Relaxed structures from a DFT study of a Si dangling bond (backed by three Si) near the interface of Hf0.5Zr0.5O2/SiO2 on Si(001)

They can include metastable forms and reference structures, such as a clean host or a free molecule. Learned potentials proposed many of the starting structures, and made any amorphous part.

A periodic cell (H7Hf34O260Si244Zr32, net moment 1 μB), relaxed in HSE06:
577
Lattice="10.8885 10.8885 0 -10.8885 10.8885 0 1.0861 -0.355 38.0228" pbc="T T T"
O -2.562 8.11 0.22
O -8.03 13.61 0.162
O 2.858 13.611 0.163
O -2.562 18.998 0.22
Si -1.42 9.263 0.272
Si -6.854 14.735 0.296
Si 4.034 14.735 0.296
Si -1.42 20.152 0.272
Si 1.6 1.723 0.425
Si 2.013 7.052 0.383
Si -6.776 9.389 0.441
Si 4.112 9.389 0.441
Si 1.599 12.612 0.425
Si 2.013 17.941 0.383
Si -3.678 6.969 0.507
Si -3.678 17.857 0.507
Si -1.706 3.571 0.628
Si -3.379 12.682 0.587
Si 7.51 12.682 0.587
Si -1.706 14.459 0.628
Si 0.249 8.146 1.555
Si -8.055 10.941 1.633
Si 2.833 10.942 1.633
Si 0.25 19.034 1.555
Si 3.03 5.457 1.726
Si -2.403 10.901 1.723
Si 8.486 10.901 1.723
Si -5.213 13.667 1.67
Si 5.675 13.667 1.67
Si 3.03 16.346 1.726
Si -2.573 5.383 1.813
Si -5.247 8.189 1.757
Si 5.641 8.189 1.756
Si -2.573 16.271 1.813
Si 0.107 2.758 1.862
Si 0.107 13.647 1.862
Si -1.096 6.793 3.005
Si -9.357 9.532 3.007
Si 1.531 9.532 3.007
Si -6.614 12.266 2.989
Si 4.274 12.267 2.988
Si -1.096 17.681 3.005
Si 1.563 4.155 3.075
Si -6.543 6.798 3.134
Si 4.345 6.798 3.133
Si -3.85 9.569 3.056
Si 7.038 9.569 3.055
Si 1.563 15.044 3.075
Si -1.101 1.29 3.198
Si -3.961 4.106 3.167
Si -1.101 12.178 3.199
Si -3.961 14.994 3.167
Si -2.537 2.706 4.442
Si 0.217 5.487 4.447
Si -7.973 8.189 4.392
Si -2.479 8.163 4.378
Si 2.914 8.189 4.391
Si -5.255 10.914 4.391
Si 5.633 10.914 4.39
Si -7.957 13.627 4.386
Si -2.537 13.594 4.442
Si 2.931 13.628 4.385
Si 0.217 16.375 4.447
Si -2.479 19.052 4.377
Si -5.243 5.466 4.544
Si -10.629 10.835 4.502
Si 0.259 10.835 4.502
Si -5.243 16.354 4.543
Si -1.154 4.091 5.777
Si 4.254 4.081 5.81
Si -3.829 6.835 5.809
Si 1.571 6.844 5.785
Si -6.6 9.543 5.766
Si -1.149 9.496 5.801
Si 4.288 9.542 5.764
Si -9.28 12.259 5.793
Si -3.904 12.251 5.786
Si 1.608 12.259 5.792
Si 6.983 12.251 5.784
Si -1.154 14.979 5.777
Si 4.254 14.97 5.81
Si -3.829 17.723 5.809
Si 1.571 17.733 5.786
Si -1.149 20.385 5.801
Si 0.215 2.728 7.136
Si 2.912 5.472 7.141
Si -5.224 8.191 7.142
Si 5.663 8.191 7.14
Si -2.523 10.885 7.119
Si 8.364 10.886 7.117
Si -5.249 13.617 7.145
Si 0.216 13.617 7.136
Si 5.64 13.617 7.144
Si 2.913 16.362 7.142
Si -2.494 5.448 7.168
Si 0.209 8.158 7.17
Si -7.934 10.906 7.165
Si 2.955 10.906 7.163
Si -2.493 16.337 7.168
Si 0.21 19.047 7.171
Si -1.173 1.363 8.476
Si -3.887 4.083 8.5
Si 1.561 4.115 8.494
Si -6.592 6.812 8.496
Si -1.143 6.807 8.541
Si 4.296 6.811 8.493
Si -9.315 9.53 8.503
Si -3.86 9.548 8.507
Si 1.574 9.529 8.501
Si 7.027 9.548 8.504
Si -6.573 12.268 8.529
Si -1.17 12.251 8.478
Si 4.316 12.267 8.527
Si -3.887 14.971 8.501
Si 1.562 15.004 8.494
Si -1.143 17.696 8.541
Si 2.953 2.785 9.842
Si 0.172 10.87 9.83
Si 11.056 10.869 9.829
Si 2.955 13.674 9.84
Si -5.239 5.447 9.864
Si 0.212 5.443 9.89
Si 5.649 5.447 9.863
Si -7.932 8.185 9.865
Si -2.521 8.178 9.884
Si 2.954 8.182 9.861
Si 8.366 8.178 9.88
Si -5.193 10.913 9.876
Si 5.696 10.914 9.874
Si -2.537 13.598 9.857
Si 8.35 13.597 9.858
Si 0.213 16.332 9.89
Si 1.557 1.381 11.074
Si 1.563 12.269 11.075
Si -1.203 4.087 11.199
Si -3.902 6.818 11.224
Si 1.588 6.822 11.22
Si 6.988 6.818 11.221
Si -6.531 9.539 11.209
Si 4.357 9.535 11.201
Si -1.201 14.975 11.2
Si 1.588 17.712 11.221
Si 4.316 4.108 11.273
Si -1.178 9.539 11.265
Si 9.704 9.541 11.264
Si -3.859 12.249 11.289
Si 7.028 12.25 11.291
Si 4.318 14.995 11.273
Si 0.173 2.656 12.436
Si -7.925 10.977 12.407
Si 2.969 10.976 12.404
Si 0.176 13.545 12.436
Si -2.551 5.466 12.576
Si 2.967 5.52 12.61
Si -5.208 8.188 12.647
Si 0.223 8.175 12.581
Si 5.683 8.182 12.637
Si -2.55 16.354 12.575
Si 2.968 16.407 12.609
Si 0.217 19.064 12.576
Si -2.549 10.856 12.696
Si 8.333 10.852 12.7
Si -5.206 13.625 12.657
Si 5.679 13.623 12.662
Si 1.532 4.045 13.707
Si -9.229 9.608 13.743
Si 1.67 9.607 13.746
Si 1.533 14.934 13.709
Si -1.157 6.818 13.93
Si -6.605 12.214 13.926
Si -1.099 12.215 13.932
Si 4.28 12.206 13.929
Si 9.785 12.215 13.931
Si -1.159 17.709 13.929
Si -3.875 15.016 14.028
Si 7.013 15.017 14.029
Si -6.635 6.921 14.056
Si 4.254 6.926 14.054
Si -3.863 9.483 14.153
Si 7.007 9.481 14.153
Si 2.624 2.525 15.07
Si 0.046 5.182 15.065
Si 2.624 13.412 15.07
Si 0.045 16.073 15.064
Si 0.562 0.19 15.165
Si -2.164 2.972 15.192
Si -7.621 8.771 15.212
Si 3.282 8.783 15.221
Si -5.808 10.375 15.152
Si 5.101 10.407 15.23
Si 0.566 11.077 15.165
Si -2.164 13.861 15.191
Si -5.03 5.773 15.324
Si 5.856 5.772 15.322
Si -2.638 7.848 15.473
Si 8.244 7.849 15.47
O 1.567 1.399 15.597
O 1.566 12.288 15.601
O -1.048 4.088 15.666
O -1.048 14.977 15.665
O -3.822 6.772 15.77
O 7.065 6.77 15.771
H 0.831 5.806 16.152
H 0.829 16.698 16.151
O 3.045 3.332 16.414
O 3.048 14.22 16.413
O -2.717 13.099 16.526
O 8.171 13.098 16.527
O 0.328 10.259 16.568
H 5.38 10.835 16.63
O 0.325 21.152 16.57
O 5.128 5.409 16.732
O 2.504 8.67 16.692
O 5.13 16.301 16.734
O 2.5 19.557 16.687
O -1.969 8.106 16.959
O -1.973 18.997 16.955
Si 1.3 9.379 17.541
Si 1.298 20.268 17.54
O -4.412 14.449 17.923
O 6.477 14.45 17.922
Si 2.584 3.397 17.962
O -0.843 5.941 18.002
Si -3.024 13.625 18.024
Si 7.864 13.625 18.024
Si 2.585 14.287 17.96
O -0.845 16.83 18
O 1.069 4.006 18.085
Si 5.314 4.659 18.14
O 1.069 14.896 18.083
Si 5.315 15.548 18.141
Si -1.089 7.529 18.205
O 0.349 8.266 18.226
Si -1.092 18.419 18.201
O 0.346 19.156 18.223
O -1.664 3.504 18.5
O -1.664 14.394 18.498
O 3.825 4.219 18.636
O -8.236 12.808 18.584
O 2.652 12.809 18.583
O 3.825 15.108 18.635
Si -0.385 15.41 18.648
Si -0.385 4.52 18.65
O -8.909 10.276 18.701
O 1.979 10.278 18.702
O -3.413 12.416 18.994
O 7.472 12.417 18.995
O -4.956 5.584 19.319
O 5.932 5.584 19.317
Si -8.827 11.662 19.538
Si 2.062 11.664 19.538
O -1.857 7.772 19.64
O -1.859 18.662 19.637
O 0.555 1.26 19.915
O 0.555 12.151 19.916
O -4.24 10.112 20.004
O 6.648 10.112 20.003
O -0.17 4.758 20.225
O -0.17 15.648 20.223
Si -3.363 11.464 20.285
Si 7.524 11.463 20.285
O -1.773 11.157 20.484
O 9.114 11.156 20.482
Si -4.515 5.225 20.837
Si -4.515 16.113 20.835
O -7.958 11.505 20.884
O 2.931 11.507 20.884
Si -0.506 1.039 21.086
O -3.067 4.584 21.117
Si -0.506 11.929 21.087
O -3.067 15.473 21.116
Si -1.68 8.018 21.238
Si -1.68 18.907 21.236
Hf -4.891 8.828 21.33
Hf 5.998 8.828 21.331
O -4.53 6.698 21.53
O 6.359 6.699 21.528
O -5.605 15.08 21.48
O 5.283 15.079 21.481
O -0.505 8.971 21.614
O -0.504 19.859 21.611
O 3.261 5.79 21.721
O -3.822 12.131 21.672
O 7.067 12.13 21.673
O 3.262 16.678 21.721
Zr -1.165 4.492 21.842
Zr -1.164 15.381 21.841
O -0.856 2.429 21.915
O -6.735 8.265 21.941
O 4.153 8.265 21.939
O -0.855 13.319 21.916
O -3.026 8.597 22.046
O 7.863 8.597 22.045
O -1.555 6.616 22.097
O -1.556 17.505 22.095
O 2.857 3.179 22.209
Si 3.895 4.397 22.244
O 1.562 7.718 22.201
O 2.857 14.068 22.21
Si 3.895 15.286 22.245
O 1.562 18.606 22.201
O 0.142 0.301 22.377
Si 3.027 7.215 22.427
O 0.144 11.19 22.377
Si 3.027 18.103 22.428
O -5.457 10.281 22.622
O 5.432 10.281 22.623
Hf -7.753 11.96 22.797
Hf 3.136 11.96 22.797
O 0.396 4.811 23.188
Zr 0.698 9.253 23.161
O 0.396 15.7 23.187
Zr 0.698 20.14 23.16
O -8.296 9.998 23.313
O 2.593 9.999 23.312
Zr -3.302 6.662 23.367
Zr -3.301 17.551 23.366
Hf -4.305 11.77 23.568
Hf 6.584 11.77 23.569
O -6.005 12.835 23.608
O 4.884 12.835 23.608
O 1.59 1.847 23.759
O 1.591 12.736 23.761
O 3.847 4.621 23.9
O -4.419 5.044 23.874
O 3.846 15.509 23.9
O -4.419 15.933 23.873
Hf -0.451 1.575 23.982
O -2.032 4.9 23.975
Hf -0.451 12.464 23.982
O -2.477 12.894 24.04
O 8.411 12.894 24.04
O -2.032 15.789 23.974
O 3.349 7.23 24.096
O -5.007 7.634 24.103
O 5.882 7.634 24.102
O 3.348 18.118 24.097
Hf 1.849 3.853 24.223
Zr -6.445 9.226 24.174
Zr 4.444 9.226 24.174
Hf 1.848 14.742 24.223
O 0.584 7.855 24.72
O 0.583 18.743 24.72
Zr -0.46 6.048 24.782
O -2.164 7.468 24.834
O -0.255 10.663 24.796
O 10.633 10.663 24.796
Zr -0.46 16.936 24.782
O -2.164 18.357 24.834
O -4.647 10.187 24.943
O 6.241 10.187 24.943
Hf 5.042 5.949 25.043
Hf 5.041 16.837 25.044
O -7.177 11.233 25.129
O 3.712 11.233 25.13
Zr -3.379 14.532 25.073
Zr 7.51 14.532 25.074
O 0.115 3.088 25.308
O 0.115 13.977 25.309
O 1.388 5.503 25.499
O 1.387 16.392 25.499
O -4.315 12.602 25.566
O 6.573 12.602 25.566
Zr -6.351 13.105 25.769
Zr 4.537 13.105 25.769
O 2.706 3.032 25.948
O 2.706 13.921 25.949
O -5.302 14.934 25.984
O 5.586 14.934 25.985
Hf 2.151 7.339 26.07
O -7.185 8.79 26.082
O 3.704 8.79 26.083
Hf 2.151 18.227 26.069
O -4.184 6.29 26.381
O 6.705 6.291 26.381
O 3.761 6.063 26.571
O -2.261 9.771 26.586
O 8.628 9.771 26.586
O 3.76 16.952 26.571
O -1.098 6.017 26.66
O -1.098 16.906 26.66
Hf -2.582 7.597 26.842
Hf 8.307 7.597 26.842
Hf -0.351 10.461 26.843
Hf 10.538 10.461 26.843
Zr -4.056 10.655 26.813
Zr 6.833 10.655 26.814
O 1.468 0.797 26.927
O 1.273 9.14 26.937
O 1.468 11.686 26.928
O 1.273 20.028 26.937
O -2.901 3.767 26.973
Zr -7.861 10.489 26.974
Zr 3.027 10.489 26.974
O -2.901 14.655 26.972
O -0.945 1.487 27.124
O -0.945 12.375 27.124
Hf 0.931 2.735 27.213
Hf 0.931 13.624 27.213
O -6.177 11.802 27.4
O 4.712 11.802 27.401
O -4.359 8.822 27.628
O 6.529 8.822 27.628
Zr -4.388 4.942 27.953
Zr -4.388 15.83 27.952
O 1.898 6.891 28.11
O -0.923 7.933 28.106
O 1.898 17.78 28.111
O -0.924 18.822 28.106
O -3.614 12.049 28.234
O 7.275 12.049 28.234
O -0.497 3.938 28.265
O -0.497 14.827 28.265
O 2.248 3.779 28.392
O 2.248 14.668 28.392
Hf -2.011 13.413 28.459
Hf 8.877 13.413 28.46
O -5.974 14.569 28.517
O 4.914 14.57 28.518
Zr 3.357 5.489 28.562
O -2.861 6.188 28.607
Zr 3.356 16.378 28.562
O -2.862 17.077 28.606
Hf -0.929 5.88 28.82
Hf -0.929 16.769 28.821
O -5.682 6.42 28.915
O 5.207 6.42 28.915
O -0.271 10.345 28.934
O 10.617 10.345 28.934
O -8.116 9.718 28.956
O 2.773 9.717 28.956
Zr 0.822 8.528 29.055
Zr 0.822 19.417 29.055
Zr -5.281 12.791 29.266
Zr 5.608 12.791 29.266
O 0.915 1.881 29.441
O 0.915 12.769 29.441
Hf -5.108 8.348 29.463
Hf 5.78 8.348 29.463
O -3.591 14.367 29.481
O 7.298 14.367 29.482
O -5.481 10.478 29.702
O 5.408 10.477 29.702
O -7.148 12.403 29.964
O 3.74 12.403 29.965
O 0.181 6.947 30.195
O 0.181 17.836 30.195
Hf 2.358 2.973 30.282
O -1.636 12.77 30.342
O 9.253 12.77 30.343
Hf 2.358 13.861 30.282
O 2.902 5.104 30.447
O 2.902 15.993 30.448
O -3.506 8.225 30.463
O 7.382 8.224 30.463
Hf -7.272 10.375 30.593
Hf 3.617 10.374 30.593
Zr -0.003 11.387 30.66
Zr 10.885 11.387 30.66
O -1.336 4.666 30.83
O -1.336 15.555 30.83
O -6.459 8.492 30.978
O 4.43 8.492 30.979
O 0.895 9.37 30.97
O 0.895 20.259 30.97
O -5.04 13.405 31.331
O 5.849 13.405 31.331
Zr -2.967 14.148 31.487
Zr 7.922 14.148 31.488
O 1.972 0.862 31.681
O 1.063 3.696 31.735
O 1.972 11.751 31.681
O 1.063 14.585 31.735
Si -0.301 4.508 32.048
Si -3.165 8.429 32.025
Si 7.723 8.429 32.025
Si -0.301 15.397 32.047
O 3.509 3.388 32.145
O 3.509 14.276 32.146
O -3.8 4.954 32.178
Hf 0.281 7.873 32.227
O -3.8 15.843 32.178
Hf 0.281 18.762 32.227
O 2.411 7.223 32.341
O -1.706 7.871 32.282
O 2.411 18.112 32.341
O -1.706 18.76 32.282
O -3.409 9.976 32.399
O 7.479 9.976 32.399
O -1 11.02 32.374
O 9.888 11.019 32.374
Zr 2.522 5.194 32.553
Si -6.055 13.498 32.602
Si 4.833 13.498 32.603
Zr 2.521 16.082 32.553
O 0.352 5.825 32.701
O -3.072 12.616 32.72
O 7.817 12.616 32.721
O 0.352 16.713 32.701
O -7.662 9.853 32.774
O 3.227 9.853 32.774
O -4.363 7.617 32.857
O 6.526 7.617 32.857
O 4.755 5.976 33.049
Hf -6.816 7.969 33.039
Hf 4.073 7.969 33.039
Si -2.471 11.156 33.018
Si 8.417 11.156 33.018
O -6.62 12.019 32.98
O 4.268 12.019 32.981
O 4.755 16.865 33.049
Si -8.129 11.375 33.073
Si 2.759 11.375 33.073
O -1.095 3.605 33.171
Si -4.489 5.968 33.194
Si 6.4 5.968 33.194
O -1.095 14.494 33.171
O -5.457 14.213 33.94
O 5.431 14.213 33.94
O 0.306 8.722 34.02
O 0.306 19.61 34.02
O 1.936 0.792 34.393
O 1.936 11.68 34.393
O 2.451 5.242 34.507
O 2.452 16.13 34.507
O -3.682 5.858 34.606
O -2.626 10.974 34.638
O 8.263 10.974 34.639
O -3.682 16.747 34.606
Si -0.885 3.447 34.827
Si -0.885 14.336 34.827
O 3.431 7.652 34.901
O 3.431 18.541 34.901
O 0.636 2.889 35.179
O 0.636 13.777 35.179
O -1.612 7.468 35.345
O -2.076 13.402 35.348
O 8.812 13.402 35.348
O -1.612 18.356 35.345
O 3.494 2.539 35.428
O -1.243 4.915 35.387
O 3.494 13.428 35.428
O -1.243 15.803 35.387
Si 1.968 1.951 35.536
Si 2.464 6.494 35.531
Si -0.122 8.151 35.456
Si 1.968 12.84 35.535
Si -5.771 13.691 35.468
Si 5.117 13.691 35.468
Si 2.464 17.383 35.531
Si -0.122 19.039 35.456
Si -2.387 6.067 35.575
O -4.675 12.477 35.609
O 6.214 12.477 35.609
Si -2.387 16.956 35.575
Si -3.065 12.148 35.654
Si 7.823 12.148 35.655
O 0.957 7.008 35.825
O 0.957 17.897 35.825
O -0.077 9.229 36.701
O -5.449 14.691 36.717
O 5.44 14.691 36.717
O -0.077 20.117 36.701
O 1.885 1.255 36.996
O 2.89 5.923 36.991
O 1.885 12.144 36.996
O 2.891 16.811 36.991
O -3.01 6.005 37.072
O -3.01 16.894 37.072
O -2.729 11.696 37.157
O 8.159 11.696 37.157
H -0.145 3.639 37.319
H -5.044 9.608 37.253
H 5.844 9.608 37.253
H -0.145 14.527 37.319
O -6.776 7.906 37.991
O 4.112 7.906 37.991
